Relaxed structures from a DFT study of Cu on Mo's site at the 1/2⟨111⟩ edge dislocation in Mo (Im-3m)

They can include metastable forms and reference structures, such as a clean host or a free molecule. Learned potentials proposed many of the starting structures, and made any amorphous part.

The defect in the dipole's cell (CuMo608), relaxed in PBEsol with the first 428 atoms held:
609
Lattice="39.4671 0 0 0.48 30.9928 -2.5555 0 0 7.6665" pbc="T T T"
Mo 0.737 15.525 -1.279
Mo 19.166 15.548 -1.276
Mo 3.352 15.666 -1.283
Mo 16.553 15.688 -1.271
Mo 5.978 15.79 -1.285
Mo 13.926 15.808 -1.269
Mo 8.623 15.868 -1.281
Mo 11.278 15.875 -1.274
Mo 3.249 20.169 -1.292
Mo 16.651 20.191 -1.264
Mo 5.921 20.255 -1.288
Mo 8.605 20.305 -1.281
Mo 11.294 20.31 -1.274
Mo 13.979 20.27 -1.267
Mo 3.116 24.606 -1.279
Mo 16.776 24.633 -1.279
Mo 5.853 24.684 -1.278
Mo 8.585 24.732 -1.278
Mo 11.314 24.739 -1.277
Mo 14.043 24.704 -1.277
Mo 39.632 28.833 -1.274
Mo 19.711 28.874 -1.284
Mo 2.982 28.958 -1.275
Mo 16.897 29.002 -1.282
Mo 5.782 29.067 -1.276
Mo 8.563 29.141 -1.276
Mo 14.105 29.103 -1.283
Mo 11.332 29.156 -1.281
Mo 7.921 9.15 -0.061
Mo 0.536 0.027 -0.001
Mo 17.433 0.123 -0.001
Mo 3.369 0.162 -0.002
Mo 6.193 0.287 -0.003
Mo 14.602 0.259 -0.001
Mo 8.998 0.365 -0.001
Mo 11.792 0.355 -0.001
Mo 26 4.092 0.002
Mo 28.751 4.053 -0.001
Mo 31.499 4.063 -0.003
Mo 34.255 4.121 -0.004
Mo 23.237 4.174 0.003
Mo 37.024 4.211 -0.005
Mo 0.342 4.321 -0.009
Mo 20.457 4.281 0.006
Mo 3.151 4.448 -0.015
Mo 17.654 4.41 0.012
Mo 6.005 4.602 -0.018
Mo 14.806 4.567 0.015
Mo 11.882 4.737 0
Mo 8.942 4.756 -0.001
Mo 26.061 8.509 -0.007
Mo 28.769 8.474 -0.003
Mo 31.477 8.481 0.001
Mo 34.185 8.527 0.005
Mo 23.36 8.578 -0.009
Mo 36.887 8.604 0.007
Mo 20.668 8.673 -0.008
Mo 39.581 8.703 0.005
Mo 2.783 8.817 0
Mo 17.996 8.785 -0.003
Mo 15.368 8.926 0.015
Mo 5.402 8.957 -0.021
Mo 10.372 9.237 0.008
Mo 36.768 13.08 0.011
Mo 20.845 13.179 -0.012
Mo 39.395 13.207 0.009
Mo 2.541 13.349 0.006
Mo 18.233 13.32 -0.008
Mo 5.145 13.5 0.004
Mo 15.631 13.474 -0.004
Mo 7.76 13.626 0.002
Mo 13.021 13.609 -0.001
Mo 10.391 13.67 0
Mo 2.426 17.883 -0.013
Mo 18.353 17.864 0.012
Mo 5.066 17.995 -0.012
Mo 15.719 17.981 0.014
Mo 7.724 18.072 -0.007
Mo 10.396 18.096 0.002
Mo 13.065 18.064 0.01
Mo 2.286 22.367 -0.008
Mo 15.813 22.448 0.007
Mo 18.508 22.36 0.006
Mo 4.986 22.452 -0.007
Mo 7.693 22.509 -0.004
Mo 10.401 22.529 0.001
Mo 13.109 22.507 0.004
Mo 2.124 26.756 0.004
Mo 18.688 26.756 -0.007
Mo 4.898 26.854 0.002
Mo 7.657 26.924 0.001
Mo 10.407 26.95 0
Mo 13.156 26.926 -0.003
Mo 15.914 26.857 -0.004
Mo 35.763 30.797 -0.001
Mo 21.696 30.924 -0.001
Mo 38.594 30.931 -0.001
Mo 12.836 9.119 0.058
Mo 4.847 6.682 1.25
Mo 7.726 6.818 1.226
Mo 30.587 1.847 1.276
Mo 25.041 1.926 1.281
Mo 27.819 1.855 1.279
Mo 33.362 1.905 1.274
Mo 22.242 2.038 1.281
Mo 36.157 2.006 1.274
Mo 38.969 2.127 1.272
Mo 19.421 2.17 1.283
Mo 2.33 2.26 1.269
Mo 16.58 2.319 1.285
Mo 5.179 2.408 1.269
Mo 8.033 2.543 1.271
Mo 13.721 2.477 1.281
Mo 10.875 2.571 1.279
Mo 25.12 6.316 1.276
Mo 27.85 6.268 1.276
Mo 30.578 6.262 1.276
Mo 33.309 6.298 1.277
Mo 22.385 6.396 1.278
Mo 36.044 6.367 1.277
Mo 19.643 6.496 1.283
Mo 38.785 6.46 1.275
Mo 2.066 6.567 1.267
Mo 16.886 6.612 1.296
Mo 14.068 6.742 1.31
Mo 11.056 6.852 1.3
Mo 27.882 10.699 1.27
Mo 30.571 10.69 1.277
Mo 33.258 10.725 1.284
Mo 22.534 10.842 1.262
Mo 25.2 10.752 1.264
Mo 35.934 10.801 1.29
Mo 38.594 10.906 1.29
Mo 1.764 11.03 1.288
Mo 19.887 10.957 1.265
Mo 17.268 11.093 1.27
Mo 4.369 11.178 1.281
Mo 14.681 11.264 1.281
Mo 6.945 11.353 1.271
Mo 12.107 11.42 1.286
Mo 9.524 11.462 1.274
Mo 20.036 15.499 1.276
Mo 1.608 15.573 1.275
Mo 17.425 15.642 1.284
Mo 4.225 15.71 1.271
Mo 6.857 15.822 1.271
Mo 14.804 15.772 1.287
Mo 9.509 15.879 1.276
Mo 12.163 15.86 1.284
Mo 1.477 20.097 1.264
Mo 4.138 20.201 1.263
Mo 14.872 20.248 1.29
Mo 17.538 20.157 1.291
Mo 6.814 20.276 1.27
Mo 9.502 20.311 1.276
Mo 12.19 20.302 1.284
Mo 1.288 24.542 1.279
Mo 4.029 24.635 1.277
Mo 17.689 24.604 1.276
Mo 6.765 24.704 1.276
Mo 9.495 24.739 1.278
Mo 12.223 24.732 1.278
Mo 14.953 24.684 1.278
Mo 20.653 28.828 1.27
Mo 1.106 28.876 1.282
Mo 3.917 28.997 1.28
Mo 17.833 28.961 1.272
Mo 6.712 29.097 1.28
Mo 12.255 29.145 1.275
Mo 15.033 29.074 1.272
Mo 9.486 29.154 1.278
Mo 37.95 4.246 2.55
Mo 1.275 4.361 2.545
Mo 4.096 4.495 2.539
Mo 6.971 4.659 2.537
Mo 26.964 8.493 2.55
Mo 21.564 8.639 2.547
Mo 24.26 8.552 2.547
Mo 6.254 9.014 2.521
Mo 8.748 9.203 2.507
Mo 21.718 13.135 2.542
Mo 19.102 13.271 2.546
Mo 0.676 17.796 2.544
Mo 3.303 17.923 2.542
Mo 5.95 18.025 2.544
Mo 3.185 22.398 2.547
Mo 5.887 22.475 2.549
Mo 19.617 26.718 2.547
Mo 1.48 0.072 2.554
Mo 18.378 0.075 2.554
Mo 4.312 0.206 2.554
Mo 15.544 0.216 2.554
Mo 7.13 0.321 2.553
Mo 12.727 0.331 2.556
Mo 9.93 0.373 2.554
Mo 24.16 4.143 2.558
Mo 26.917 4.074 2.557
Mo 29.666 4.051 2.554
Mo 32.417 4.078 2.552
Mo 35.176 4.148 2.552
Mo 21.386 4.243 2.561
Mo 18.592 4.365 2.566
Mo 15.761 4.51 2.57
Mo 12.871 4.684 2.567
Mo 9.923 4.78 2.555
Mo 29.671 8.472 2.554
Mo 32.38 8.492 2.558
Mo 35.087 8.55 2.561
Mo 37.787 8.635 2.562
Mo 1.008 8.739 2.56
Mo 18.882 8.746 2.551
Mo 3.665 8.86 2.552
Mo 16.235 8.876 2.562
Mo 13.665 9.045 2.599
Mo 11.18 9.222 2.593
Mo 37.646 13.12 2.566
Mo 0.801 13.253 2.564
Mo 3.409 13.399 2.561
Mo 16.498 13.422 2.551
Mo 6.015 13.547 2.559
Mo 13.892 13.569 2.553
Mo 8.635 13.652 2.557
Mo 11.269 13.661 2.556
Mo 19.227 17.82 2.566
Mo 16.6 17.945 2.569
Mo 13.952 18.041 2.567
Mo 8.614 18.086 2.55
Mo 11.287 18.092 2.56
Mo 16.712 22.421 2.562
Mo 8.596 22.52 2.553
Mo 11.304 22.526 2.557
Mo 14.012 22.491 2.56
Mo 39.732 26.682 2.562
Mo 3.05 26.791 2.558
Mo 16.837 26.826 2.55
Mo 5.819 26.882 2.557
Mo 8.574 26.938 2.556
Mo 11.323 26.948 2.554
Mo 14.074 26.907 2.552
Mo 36.706 30.841 2.555
Mo 22.642 30.876 2.555
Mo 39.539 30.976 2.555
Mo 28.742 1.844 3.833
Mo 25.969 1.896 3.836
Mo 31.511 1.86 3.83
Mo 34.292 1.935 3.829
Mo 23.177 1.997 3.836
Mo 37.092 2.045 3.829
Mo 20.364 2.124 3.837
Mo 0.443 2.17 3.827
Mo 3.277 2.308 3.824
Mo 17.53 2.267 3.84
Mo 14.674 2.425 3.839
Mo 6.132 2.458 3.825
Mo 8.98 2.568 3.826
Mo 11.822 2.555 3.837
Mo 26.031 6.296 3.831
Mo 28.759 6.262 3.831
Mo 31.488 6.269 3.831
Mo 34.22 6.318 3.832
Mo 23.297 6.366 3.832
Mo 36.957 6.397 3.832
Mo 0.233 6.494 3.828
Mo 20.558 6.461 3.835
Mo 2.987 6.605 3.816
Mo 17.809 6.572 3.845
Mo 5.788 6.724 3.801
Mo 8.73 6.847 3.791
Mo 26.093 10.73 3.821
Mo 28.778 10.691 3.827
Mo 31.467 10.697 3.834
Mo 34.152 10.747 3.842
Mo 23.421 10.809 3.817
Mo 36.823 10.834 3.845
Mo 20.767 10.916 3.819
Mo 39.476 10.945 3.845
Mo 18.138 11.045 3.824
Mo 2.636 11.076 3.842
Mo 5.231 11.236 3.833
Mo 15.54 11.203 3.832
Mo 7.805 11.399 3.826
Mo 12.967 11.376 3.841
Mo 10.387 11.468 3.835
Mo 39.334 15.478 3.833
Mo 2.48 15.62 3.828
Mo 18.296 15.595 3.837
Mo 15.679 15.732 3.841
Mo 5.101 15.752 3.825
Mo 7.739 15.848 3.828
Mo 13.045 15.837 3.841
Mo 10.394 15.881 3.835
Mo 2.362 20.134 3.819
Mo 18.423 20.121 3.846
Mo 5.028 20.23 3.821
Mo 15.762 20.221 3.846
Mo 7.709 20.293 3.827
Mo 10.398 20.313 3.834
Mo 13.085 20.288 3.841
Mo 2.202 24.575 3.833
Mo 18.602 24.572 3.83
Mo 4.942 24.661 3.832
Mo 7.675 24.72 3.832
Mo 10.405 24.741 3.833
Mo 13.133 24.72 3.833
Mo 15.864 24.66 3.832
Mo 38.689 28.789 3.839
Mo 2.045 28.918 3.836
Mo 18.771 28.919 3.827
Mo 4.851 29.034 3.835
Mo 15.964 29.04 3.828
Mo 7.638 29.122 3.835
Mo 13.179 29.128 3.829
Mo 10.409 29.159 3.832
Mo 15.018 6.695 3.86
Mo 12.106 6.833 3.881
Mo 19.324 0.027 5.11
Mo 2.425 0.117 5.11
Mo 5.254 0.248 5.109
Mo 16.488 0.17 5.109
Mo 8.065 0.348 5.109
Mo 13.663 0.298 5.111
Mo 10.86 0.369 5.109
Mo 25.081 4.116 5.113
Mo 27.834 4.061 5.111
Mo 30.582 4.054 5.108
Mo 33.335 4.097 5.107
Mo 22.313 4.207 5.115
Mo 36.099 4.179 5.106
Mo 19.526 4.322 5.119
Mo 38.878 4.283 5.103
Mo 2.211 4.403 5.099
Mo 5.047 4.546 5.093
Mo 16.71 4.458 5.126
Mo 13.843 4.626 5.127
Mo 7.948 4.712 5.099
Mo 10.895 4.772 5.108
Mo 25.16 8.528 5.103
Mo 27.866 8.482 5.106
Mo 30.574 8.474 5.11
Mo 33.283 8.508 5.114
Mo 22.462 8.607 5.102
Mo 35.988 8.576 5.117
Mo 19.774 8.708 5.104
Mo 38.685 8.668 5.117
Mo 1.898 8.776 5.114
Mo 17.114 8.829 5.112
Mo 4.54 8.907 5.101
Mo 14.512 8.981 5.139
Mo 7.095 9.082 5.061
Mo 9.574 9.234 5.087
Mo 22.594 13.093 5.096
Mo 19.972 13.224 5.099
Mo 38.521 13.163 5.121
Mo 1.672 13.3 5.119
Mo 4.277 13.45 5.115
Mo 17.365 13.37 5.104
Mo 14.762 13.523 5.107
Mo 6.886 13.59 5.114
Mo 12.146 13.64 5.111
Mo 9.513 13.667 5.112
Mo 1.55 17.84 5.099
Mo 17.478 17.906 5.124
Mo 4.184 17.96 5.098
Mo 14.837 18.013 5.123
Mo 6.836 18.051 5.101
Mo 9.504 18.094 5.109
Mo 12.177 18.081 5.118
Mo 1.388 22.334 5.103
Mo 4.085 22.426 5.103
Mo 17.611 22.392 5.118
Mo 6.79 22.494 5.105
Mo 9.499 22.527 5.11
Mo 12.207 22.519 5.113
Mo 14.913 22.471 5.117
Mo 1.196 26.72 5.116
Mo 3.974 26.824 5.113
Mo 17.761 26.792 5.105
Mo 6.739 26.905 5.112
Mo 9.491 26.947 5.111
Mo 12.239 26.94 5.108
Mo 14.993 26.884 5.107
Mo 23.587 30.829 5.11
Mo 37.65 30.886 5.111
Mo 20.75 30.972 5.11
Mo 12.011 9.179 5.168
Mo 6.746 6.771 6.35
Mo 29.665 1.842 6.388
Mo 26.895 1.872 6.391
Mo 32.435 1.88 6.385
Mo 24.11 1.959 6.391
Mo 35.223 1.969 6.385
Mo 21.304 2.08 6.392
Mo 38.03 2.085 6.383
Mo 1.385 2.214 6.382
Mo 18.477 2.218 6.394
Mo 4.227 2.357 6.38
Mo 15.628 2.372 6.396
Mo 7.084 2.505 6.384
Mo 12.77 2.521 6.391
Mo 9.927 2.575 6.386
Mo 24.209 6.34 6.387
Mo 26.94 6.28 6.386
Mo 29.668 6.26 6.387
Mo 32.398 6.281 6.387
Mo 35.132 6.341 6.387
Mo 21.472 6.427 6.389
Mo 37.871 6.428 6.387
Mo 1.149 6.53 6.381
Mo 18.727 6.533 6.397
Mo 3.913 6.644 6.367
Mo 15.956 6.653 6.412
Mo 13.098 6.794 6.433
Mo 9.837 6.851 6.375
Mo 26.987 10.712 6.378
Mo 29.674 10.688 6.385
Mo 32.363 10.709 6.392
Mo 24.31 10.779 6.374
Mo 35.044 10.772 6.399
Mo 21.649 10.878 6.373
Mo 37.71 10.868 6.401
Mo 0.888 10.987 6.401
Mo 19.011 11 6.377
Mo 3.505 11.125 6.396
Mo 16.403 11.146 6.383
Mo 6.089 11.297 6.385
Mo 13.826 11.325 6.396
Mo 8.665 11.438 6.381
Mo 11.248 11.452 6.396
Mo 29.682 19.531 -1.28
Mo 27.106 19.631 -1.289
Mo 32.258 19.619 -1.27
Mo 24.536 19.799 -1.281
Mo 34.83 19.775 -1.278
Mo 37.429 19.93 -1.287
Mo 21.937 19.955 -1.271
Mo 0.593 20.058 -1.291
Mo 19.307 20.083 -1.266
Mo 27.99 24.143 -1.322
Mo 25.064 24.305 -1.312
Mo 22.268 24.427 -1.295
Mo 37.086 24.397 -1.261
Mo 19.517 24.538 -1.283
Mo 39.84 24.508 -1.275
Mo 28.262 28.433 -1.284
Mo 31.088 28.424 -1.273
Mo 33.938 28.542 -1.274
Mo 25.41 28.566 -1.284
Mo 22.548 28.731 -1.286
Mo 36.797 28.696 -1.271
Mo 31.345 24.133 -1.235
Mo 34.285 24.283 -1.244
Mo 26.412 21.952 -0.06
Mo 28.787 12.91 -0.005
Mo 31.459 12.918 0.002
Mo 26.121 12.96 -0.014
Mo 34.123 12.977 0.009
Mo 23.473 13.056 -0.015
Mo 28.8 17.344 -0.003
Mo 26.187 17.443 0
Mo 31.436 17.353 -0.003
Mo 34.05 17.467 -0.004
Mo 23.577 17.579 0.001
Mo 36.658 17.609 -0.006
Mo 20.972 17.729 0.008
Mo 39.269 17.751 -0.011
Mo 28.881 21.773 -0.047
Mo 33.794 21.998 0.037
Mo 23.841 22.126 -0.01
Mo 36.398 22.145 0.005
Mo 21.193 22.255 0.001
Mo 39.062 22.263 -0.006
Mo 30.16 26.191 0.007
Mo 27.237 26.289 -0.01
Mo 33.102 26.347 0.013
Mo 24.317 26.489 -0.019
Mo 35.98 26.511 0.016
Mo 21.485 26.634 -0.013
Mo 38.8 26.642 0.009
Mo 30.145 30.621 -0.001
Mo 27.352 30.664 -0.002
Mo 32.941 30.679 0.001
Mo 24.534 30.78 -0.002
Mo 31.293 21.802 0.125
Mo 26.01 24.263 1.227
Mo 27.909 15.144 1.269
Mo 30.563 15.128 1.277
Mo 25.268 15.229 1.268
Mo 33.212 15.187 1.282
Mo 35.844 15.297 1.282
Mo 22.648 15.359 1.271
Mo 38.462 15.432 1.279
Mo 30.552 19.539 1.275
Mo 27.984 19.606 1.289
Mo 25.398 19.741 1.27
Mo 33.117 19.664 1.29
Mo 35.692 19.833 1.274
Mo 22.808 19.909 1.282
Mo 20.186 20.042 1.288
Mo 38.305 19.974 1.266
Mo 29.075 24.044 1.287
Mo 32.381 24.184 1.332
Mo 35.232 24.322 1.306
Mo 23.193 24.387 1.257
Mo 38.008 24.436 1.288
Mo 20.431 24.504 1.27
Mo 29.205 28.412 1.274
Mo 32.036 28.449 1.284
Mo 26.363 28.514 1.271
Mo 34.894 28.596 1.283
Mo 23.5 28.678 1.27
Mo 37.745 28.743 1.284
Mo 27.007 12.938 2.545
Mo 24.354 13.021 2.54
Mo 37.527 17.658 2.548
Cu 29.683 21.675 2.547
Mo 27.247 21.92 2.463
Mo 24.714 22.075 2.535
Mo 0.487 22.298 2.55
Mo 28.207 26.23 2.548
Mo 25.278 26.429 2.536
Mo 22.424 26.589 2.54
Mo 29.677 12.908 2.552
Mo 32.348 12.933 2.56
Mo 35.005 13.011 2.565
Mo 29.68 17.331 2.553
Mo 27.051 17.392 2.551
Mo 32.311 17.381 2.555
Mo 24.444 17.53 2.555
Mo 34.921 17.512 2.552
Mo 21.84 17.68 2.561
Mo 32.121 21.902 2.648
Mo 34.65 22.051 2.575
Mo 22.081 22.215 2.555
Mo 37.282 22.188 2.554
Mo 19.408 22.326 2.56
Mo 31.135 26.219 2.559
Mo 34.068 26.405 2.575
Mo 36.924 26.557 2.569
Mo 28.285 30.639 2.554
Mo 31.074 30.63 2.556
Mo 25.477 30.735 2.554
Mo 33.878 30.713 2.556
Mo 28.795 15.13 3.827
Mo 31.449 15.139 3.836
Mo 26.148 15.197 3.823
Mo 34.093 15.217 3.839
Mo 23.52 15.312 3.826
Mo 36.718 15.341 3.836
Mo 20.907 15.452 3.83
Mo 28.814 19.544 3.832
Mo 31.381 19.595 3.819
Mo 26.248 19.681 3.817
Mo 33.968 19.721 3.837
Mo 23.674 19.857 3.833
Mo 36.558 19.885 3.826
Mo 21.062 19.999 3.842
Mo 39.181 20.017 3.821
Mo 30.251 24.044 3.817
Mo 26.965 24.199 3.78
Mo 24.119 24.347 3.805
Mo 21.347 24.467 3.822
Mo 38.924 24.473 3.839
Mo 30.146 28.409 3.835
Mo 27.314 28.464 3.826
Mo 32.986 28.494 3.839
Mo 24.454 28.624 3.826
Mo 35.847 28.647 3.84
Mo 21.6 28.78 3.825
Mo 33.335 24.243 3.885
Mo 36.159 24.36 3.854
Mo 28.076 21.814 4.983
Mo 27.896 12.922 5.102
Mo 30.567 12.908 5.11
Mo 25.234 12.986 5.096
Mo 33.235 12.953 5.119
Mo 35.887 13.044 5.122
Mo 30.561 17.341 5.109
Mo 27.925 17.361 5.109
Mo 33.175 17.429 5.106
Mo 25.313 17.483 5.11
Mo 22.709 17.63 5.114
Mo 35.789 17.559 5.106
Mo 38.396 17.705 5.101
Mo 20.1 17.774 5.12
Mo 30.49 21.771 5.143
Mo 25.572 22.019 5.075
Mo 35.522 22.101 5.12
Mo 22.964 22.172 5.104
Mo 38.17 22.227 5.109
Mo 20.3 22.29 5.116
Mo 29.184 26.194 5.102
Mo 32.107 26.273 5.119
Mo 26.244 26.367 5.096
Mo 23.368 26.541 5.093
Mo 35.03 26.46 5.129
Mo 37.864 26.6 5.122
Mo 20.549 26.677 5.1
Mo 29.214 30.624 5.111
Mo 26.415 30.697 5.109
Mo 32.005 30.65 5.112
Mo 34.819 30.754 5.112
Mo 32.958 21.929 5.173
Mo 29.679 15.125 6.385
Mo 27.026 15.162 6.381
Mo 32.333 15.155 6.391
Mo 24.394 15.27 6.38
Mo 34.969 15.256 6.393
Mo 21.777 15.404 6.383
Mo 37.59 15.386 6.391
